Relaxed structures from a DFT study of atomic P on the Al/Rh-terminated RhAl(110) surface; 1.3 P atoms/nm²

They can include metastable forms, forms that only their symmetry keeps from distorting, and reference structures, such as a clean host or a free molecule. Many lattices were held, and may come from another functional. Learned potentials proposed many of the starting structures, and made any amorphous part.

A slab (36 Al, 1 P and 36 Rh atoms), relaxed in rev-vdW-DF2 with the first 24 atoms held:
73
Lattice="8.9631 0 0 -2.9877 8.4505 0 0 0 24.1" pbc="T T F"
Rh 4.482 0 5.5
Al 1.992 0.704 5.5
Rh -0.498 1.408 5.5
Al 5.975 2.113 5.5
Rh 3.486 2.817 5.5
Al 0.996 3.521 5.5
Rh -1.494 4.225 5.5
Al 4.979 4.929 5.5
Rh 2.49 5.634 5.5
Al 0 6.338 5.5
Rh -2.49 7.042 5.5
Al 3.984 7.746 5.5
Al 0 0 7.613
Rh 6.473 0.704 7.613
Al 3.984 1.408 7.613
Rh 1.494 2.113 7.613
Al -0.996 2.817 7.613
Rh 5.477 3.521 7.613
Al 2.988 4.225 7.613
Rh 0.498 4.929 7.613
Al -1.992 5.634 7.613
Rh 4.482 6.338 7.613
Al 1.992 7.042 7.613
Rh -0.498 7.746 7.613
Rh 4.481 0.001 9.724
Al 1.992 0.704 9.709
Rh -0.498 1.407 9.724
Al 5.975 2.112 9.713
Rh 3.487 2.816 9.724
Al 0.997 3.519 9.708
Rh 7.467 4.224 9.718
Al 4.979 4.929 9.712
Rh 2.492 5.635 9.718
Al -0.001 6.339 9.708
Rh 6.472 7.043 9.724
Al 3.984 7.746 9.713
Al 0.001 0.002 11.849
Rh 6.473 0.704 11.83
Al 3.983 1.407 11.849
Rh 1.497 2.111 11.816
Al -0.996 2.817 11.839
Rh 5.474 3.518 11.826
Al 2.988 4.227 11.839
Rh 0.498 4.929 11.803
Al 6.971 5.632 11.839
Rh 4.485 6.341 11.826
Al 1.992 7.042 11.839
Rh -0.501 7.748 11.816
Rh -0.465 1.425 13.913
Rh 3.455 2.811 13.917
Al 0.988 3.545 13.946
Rh -1.492 4.226 13.898
Rh 2.488 5.633 13.898
Al 0.008 6.314 13.947
Rh -2.459 7.047 13.916
Rh 1.461 8.434 13.914
Al 1.992 0.704 13.977
Al 5.976 2.11 13.967
Al 4.98 4.929 13.966
Al 3.983 7.749 13.967
Rh 6.474 0.704 15.95
Rh 5.478 3.53 15.957
Rh 0.498 4.93 15.963
Rh 4.482 6.329 15.957
Rh 1.504 2.087 16.056
Rh -0.509 7.772 16.056
Al 4.068 1.44 16.167
Al 7.949 2.816 16.168
Al 2.999 4.235 16.173
Al 6.961 5.625 16.173
Al 2.011 7.043 16.168
Al 5.894 8.42 16.166
P 1.999 0.707 17.811

A slab (36 Al, 1 P and 36 Rh atoms), relaxed in rev-vdW-DF2 with the first 24 atoms held:
73
Lattice="8.9631 0 0 -2.9877 8.4505 0 0 0 24.1" pbc="T T F"
Rh 4.482 0 5.5
Al 1.992 0.704 5.5
Rh -0.498 1.408 5.5
Al 5.975 2.113 5.5
Rh 3.486 2.817 5.5
Al 0.996 3.521 5.5
Rh -1.494 4.225 5.5
Al 4.979 4.929 5.5
Rh 2.49 5.634 5.5
Al 0 6.338 5.5
Rh -2.49 7.042 5.5
Al 3.984 7.746 5.5
Al 0 0 7.613
Rh 6.473 0.704 7.613
Al 3.984 1.408 7.613
Rh 1.494 2.113 7.613
Al -0.996 2.817 7.613
Rh 5.477 3.521 7.613
Al 2.988 4.225 7.613
Rh 0.498 4.929 7.613
Al -1.992 5.634 7.613
Rh 4.482 6.338 7.613
Al 1.992 7.042 7.613
Rh -0.498 7.746 7.613
Rh 4.481 -0.001 9.721
Al 1.993 0.703 9.713
Rh 8.462 1.406 9.72
Al 5.973 2.112 9.712
Rh 3.486 2.817 9.719
Al 0.998 3.522 9.712
Rh -1.491 4.228 9.72
Al 4.978 4.931 9.713
Rh 2.49 5.635 9.721
Al 0.001 6.341 9.714
Rh -2.49 7.043 9.721
Al 3.982 7.744 9.714
Rh 6.463 0.699 11.826
Al 3.98 1.406 11.842
Rh 1.495 2.113 11.816
Al -0.997 2.818 11.818
Rh 5.476 3.522 11.816
Al 2.991 4.228 11.842
Rh 0.508 4.936 11.826
Al -1.994 5.641 11.837
Rh 4.477 6.337 11.825
Al 1.991 7.042 11.848
Rh -0.495 7.748 11.825
Al 5.977 8.443 11.838
Rh 8.461 1.416 13.88
Rh 3.486 2.817 13.897
Rh -1.491 4.219 13.88
Rh 2.516 5.647 13.927
Rh -2.49 7.042 13.898
Rh 1.467 8.438 13.927
Al 1.99 0.7 13.988
Al 5.967 2.109 13.952
Al 1.004 3.527 13.953
Al 4.982 4.934 13.987
Al -0.004 6.34 13.988
Al 3.987 7.744 13.987
Rh 6.426 0.715 15.954
Rh 1.518 2.157 15.955
Rh 5.452 3.478 15.955
Rh 0.546 4.921 15.955
Rh 4.545 6.365 16.025
Rh -0.563 7.722 16.025
Al -0.065 0.194 16.078
Al -0.996 2.819 16.129
Al 7.034 5.444 16.077
Al 1.991 7.044 16.149
Al 3.951 1.383 16.167
Al 3.021 4.255 16.167
P -2.491 7.045 17.663

A slab (36 Al, 1 P and 36 Rh atoms), relaxed in rev-vdW-DF2 with the first 24 atoms held:
73
Lattice="8.9631 0 0 -2.9877 8.4505 0 0 0 24.1" pbc="T T F"
Rh 4.482 0 5.5
Al 1.992 0.704 5.5
Rh -0.498 1.408 5.5
Al 5.975 2.113 5.5
Rh 3.486 2.817 5.5
Al 0.996 3.521 5.5
Rh -1.494 4.225 5.5
Al 4.979 4.929 5.5
Rh 2.49 5.634 5.5
Al 0 6.338 5.5
Rh -2.49 7.042 5.5
Al 3.984 7.746 5.5
Al 0 0 7.613
Rh 6.473 0.704 7.613
Al 3.984 1.408 7.613
Rh 1.494 2.113 7.613
Al -0.996 2.817 7.613
Rh 5.477 3.521 7.613
Al 2.988 4.225 7.613
Rh 0.498 4.929 7.613
Al -1.992 5.634 7.613
Rh 4.482 6.338 7.613
Al 1.992 7.042 7.613
Rh -0.498 7.746 7.613
Al 1.991 0.711 9.715
Rh -0.489 1.409 9.722
Al 5.972 2.111 9.705
Rh 3.484 2.814 9.726
Al 0.997 3.522 9.712
Rh -1.489 4.23 9.729
Al 4.983 4.933 9.709
Rh 2.482 5.634 9.728
Al 0.002 6.329 9.719
Rh -2.488 7.042 9.727
Al 3.985 7.745 9.708
Rh 1.491 8.447 9.725
Al 0 0.008 11.834
Rh 6.475 0.701 11.816
Al 3.985 1.408 11.833
Al 7.93 2.801 11.791
Rh 5.477 3.519 11.831
Al 3.029 4.244 11.804
Al 6.97 5.63 11.842
Rh 4.484 6.344 11.827
Al 1.993 7.04 11.836
Rh -0.506 7.741 11.816
Rh 1.495 2.157 11.87
Rh 0.516 4.885 11.895
Rh 4.487 0.005 13.888
Rh -0.466 1.462 13.869
Rh 3.457 2.842 13.895
Rh -1.478 4.197 13.887
Rh 2.498 5.609 13.892
Rh 6.441 7.038 13.91
Al 2.01 0.649 13.956
Al 5.979 2.096 13.972
P 0.975 3.483 14.008
Al 4.985 4.922 13.985
Al -0.009 6.398 13.952
Al 3.974 7.768 13.971
Rh 0.516 4.867 15.838
Rh 1.474 2.134 15.872
Rh 6.468 0.704 15.973
Rh 5.482 3.519 16.041
Rh 4.484 6.337 16.04
Rh -0.492 7.758 15.968
Al 2.953 4.207 16.141
Al -1.897 5.651 16.058
Al 0 0.031 16.196
Al 3.974 1.4 16.189
Al 1.974 7.037 16.177
Al 7.945 2.778 16.304
Al 5.029 4.953 17.931

A slab (36 Al, 1 P and 36 Rh atoms), relaxed in rev-vdW-DF2 with the first 24 atoms held:
73
Lattice="8.9631 0 0 -2.9877 8.4505 0 0 0 24.1" pbc="T T F"
Rh 4.482 0 5.5
Al 1.992 0.704 5.5
Rh -0.498 1.408 5.5
Al 5.975 2.113 5.5
Rh 3.486 2.817 5.5
Al 0.996 3.521 5.5
Rh -1.494 4.225 5.5
Al 4.979 4.929 5.5
Rh 2.49 5.634 5.5
Al 0 6.338 5.5
Rh -2.49 7.042 5.5
Al 3.984 7.746 5.5
Al 0 0 7.613
Rh 6.473 0.704 7.613
Al 3.984 1.408 7.613
Rh 1.494 2.113 7.613
Al -0.996 2.817 7.613
Rh 5.477 3.521 7.613
Al 2.988 4.225 7.613
Rh 0.498 4.929 7.613
Al -1.992 5.634 7.613
Rh 4.482 6.338 7.613
Al 1.992 7.042 7.613
Rh -0.498 7.746 7.613
Al 1.99 0.709 9.733
Rh 8.46 1.416 9.716
Al 5.963 2.098 9.722
Rh 3.483 2.816 9.732
Al 1.011 3.522 9.722
Rh -1.482 4.19 9.673
Al 4.969 4.932 9.709
Rh 2.505 5.647 9.742
Al 0.008 6.344 9.711
Rh -2.494 7.058 9.713
Al 3.98 7.752 9.734
Rh 1.479 8.444 9.744
Al -1.956 5.533 11.625
Al 8.927 0.095 11.835
Rh 6.465 0.709 11.846
Rh 1.49 2.118 11.847
Al -1.004 2.846 11.84
Rh 5.459 3.517 11.83
Rh 0.512 4.946 11.823
Al 3.959 1.391 11.86
Al 2.988 4.234 11.857
Rh 4.572 6.355 11.898
Al 2.008 7.059 11.871
Rh -0.576 7.707 11.904
P 6.552 6.772 13.652
Rh 4.502 0.041 13.926
Rh 8.396 1.587 13.916
Rh 3.445 2.794 13.928
Rh -1.558 4.43 13.859
Rh 2.494 5.642 13.913
Al 5.954 2.16 14.017
Al 0.98 3.567 14.02
Al 4.865 4.85 14.037
Al 1.952 0.714 14.069
Al 0.121 6.391 14.051
Al 3.991 7.79 14.075
Rh 6.141 7.948 15.543
Rh 5.463 3.567 16.021
Rh 0.48 4.992 16.019
Rh 6.519 0.776 16.067
Rh 1.425 2.114 16.056
Al -1.049 3 16.111
Rh 4.297 6.179 16.078
Rh -0.268 7.811 16.095
Al 4.025 1.476 16.224
Al 2.051 7.096 16.221
Al 2.895 4.135 16.258
Al -1.991 5.678 16.319
Al -0.306 0.875 17.446

A slab (36 Al, 1 P and 36 Rh atoms), relaxed in rev-vdW-DF2 with the first 24 atoms held:
73
Lattice="8.9631 0 0 -2.9877 8.4505 0 0 0 24.1" pbc="T T F"
Rh 4.482 0 5.5
Al 1.992 0.704 5.5
Rh -0.498 1.408 5.5
Al 5.975 2.113 5.5
Rh 3.486 2.817 5.5
Al 0.996 3.521 5.5
Rh -1.494 4.225 5.5
Al 4.979 4.929 5.5
Rh 2.49 5.634 5.5
Al 0 6.338 5.5
Rh -2.49 7.042 5.5
Al 3.984 7.746 5.5
Al 0 0 7.613
Rh 6.473 0.704 7.613
Al 3.984 1.408 7.613
Rh 1.494 2.113 7.613
Al -0.996 2.817 7.613
Rh 5.477 3.521 7.613
Al 2.988 4.225 7.613
Rh 0.498 4.929 7.613
Al -1.992 5.634 7.613
Rh 4.482 6.338 7.613
Al 1.992 7.042 7.613
Rh -0.498 7.746 7.613
Al 1.989 0.707 9.707
Rh -0.499 1.41 9.723
Al 5.975 2.114 9.707
Rh 3.49 2.819 9.725
Al 0.997 3.519 9.709
Rh -1.492 4.226 9.727
Al 4.98 4.93 9.713
Rh 2.49 5.633 9.728
Al -0.002 6.337 9.711
Rh 6.471 7.04 9.725
Al 3.984 7.744 9.707
Rh 1.49 8.448 9.719
Al -0.001 0 11.837
Rh 6.471 0.703 11.808
Al 3.982 1.405 11.835
Rh 1.497 2.116 11.823
Al -0.998 2.822 11.843
Rh 5.487 3.52 11.828
Al 2.988 4.224 11.839
Rh 0.492 4.923 11.834
Al 6.967 5.63 11.849
Rh 4.485 6.341 11.835
Al 1.993 7.046 11.832
Rh -0.514 7.746 11.823
Rh 4.482 0.004 13.903
Rh -0.496 1.409 13.884
Rh 3.497 2.817 13.903
Rh 2.504 5.638 13.915
Al 0.036 6.355 13.908
Al 1.988 0.707 13.97
Al 5.983 2.083 13.953
Al 0.985 3.516 13.976
Rh 7.419 4.246 13.981
Al 4.946 4.907 13.965
Rh 6.455 7.004 13.966
Al 3.974 7.768 13.961
Rh 0.466 4.971 15.944
Rh -0.481 7.723 15.944
Rh 6.488 0.701 15.977
Rh 1.498 2.109 15.97
Rh 5.461 3.475 16.018
P -1.799 5.75 15.98
Rh 4.505 6.335 16.018
Al 2.94 4.211 16.12
Al -0.005 0.052 16.191
Al 3.986 1.403 16.194
Al -0.975 2.773 16.191
Al 2.018 7.048 16.177
Al 5.412 5.034 17.85
